Relaxed structures from a DFT study of gaseous BBr3(py); name: tribromo(pyridine)boron

They can include metastable forms and fragments. An ion may have rearranged or come apart. Learned potentials proposed many of the starting structures.

The neutral form of BBr3(py) (1 B, 3 Br, 5 C, 5 H and 1 N atoms, singlet), relaxed in ωB97X-D3(BJ):
15
pbc="F F F"
B 0.186 2.196 0.225
Br -1.636 2.916 -0.162
Br 0.789 2.745 2.038
Br 1.514 2.75 -1.16
C -0.338 0.097 -1.073
C -0.475 -1.264 -1.28
C -0.186 -2.141 -0.232
C 0.232 -1.617 0.987
C 0.348 -0.239 1.126
N 0.067 0.592 0.113
H -0.547 0.835 -1.846
H -0.806 -1.626 -2.255
H -0.286 -3.221 -0.369
H 0.47 -2.259 1.836
H 0.669 0.236 2.052

The cation of BBr3(py) (1 B, 3 Br, 5 C, 5 H and 1 N atoms, charge +1, doublet), relaxed in ωB97X-D3(BJ):
15
pbc="F F F"
B 0.226 2.11 0.332
Br -1.401 3.111 -0.394
Br 0.801 2.72 2.06
Br 1.237 2.965 -1.224
C -0.333 0.081 -1.055
C -0.479 -1.275 -1.269
C -0.195 -2.163 -0.226
C 0.227 -1.651 1
C 0.355 -0.28 1.154
N 0.078 0.57 0.141
H -0.541 0.812 -1.835
H -0.813 -1.628 -2.246
H -0.303 -3.241 -0.371
H 0.46 -2.304 1.843
H 0.68 0.173 2.089

The anion of BBr3(py) (1 B, 3 Br, 5 C, 5 H and 1 N atoms, charge -1, doublet), relaxed in ωB97X-D3(BJ):
15
pbc="F F F"
B 0.19 2.13 0.222
Br -1.607 3.019 -0.209
Br 0.776 2.775 2.043
Br 1.549 2.816 -1.155
C -0.355 0.086 -1.089
C -0.488 -1.261 -1.279
C -0.198 -2.185 -0.237
C 0.236 -1.617 0.995
C 0.357 -0.264 1.152
N 0.066 0.634 0.128
H -0.57 0.811 -1.873
H -0.826 -1.609 -2.26
H -0.299 -3.264 -0.374
H 0.484 -2.254 1.85
H 0.687 0.184 2.086

The neutral form of BBr2(py) (1 B, 2 Br, 5 C, 5 H and 1 N atoms, doublet), relaxed in ωB97X-D3(BJ):
14
pbc="F F F"
B 1.221 0.917 -1.666
Br 3.023 0.362 -2.023
Br 0.511 2.295 -2.799
C -0.874 0.745 -0.36
C -1.614 0.193 0.647
C -1.086 -0.816 1.483
C 0.242 -1.224 1.226
C 0.977 -0.668 0.217
N 0.454 0.341 -0.621
H -1.26 1.522 -1.014
H -2.635 0.558 0.787
H -1.674 -1.258 2.288
H 0.716 -2 1.833
H 1.999 -0.967 0.003

The cation of BBr2(py) (1 B, 2 Br, 5 C, 5 H and 1 N atoms, charge +1, singlet), relaxed in ωB97X-D3(BJ):
14
pbc="F F F"
B 0.966 0.082 -2.097
Br -0.048 0.66 -3.561
Br 2.754 -0.43 -2.313
C -1.019 0.148 -0.578
C -1.623 0.099 0.662
C -0.829 -0.069 1.8
C 0.556 -0.189 1.654
C 1.106 -0.143 0.389
N 0.329 0.027 -0.715
H -1.587 0.281 -1.498
H -2.708 0.194 0.731
H -1.286 -0.106 2.793
H 1.212 -0.319 2.517
H 2.177 -0.237 0.216

The anion of BBr2(py) (1 B, 2 Br, 5 C, 5 H and 1 N atoms, charge -1, singlet), relaxed in ωB97X-D3(BJ):
14
pbc="F F F"
B -1.56 1.548 -0.366
Br -1.411 2.869 -1.803
Br -3.235 1.609 0.644
C -0.59 -0.253 1.046
C 0.153 -1.401 1
C 1.14 -1.636 0.008
C 1.469 -0.492 -0.765
C 0.733 0.661 -0.73
N -0.544 0.684 -0.053
H -1.308 -0.026 1.832
H 0.005 -2.12 1.816
H 1.764 -2.532 0.012
H 2.382 -0.479 -1.374
H 1.001 1.569 -1.266
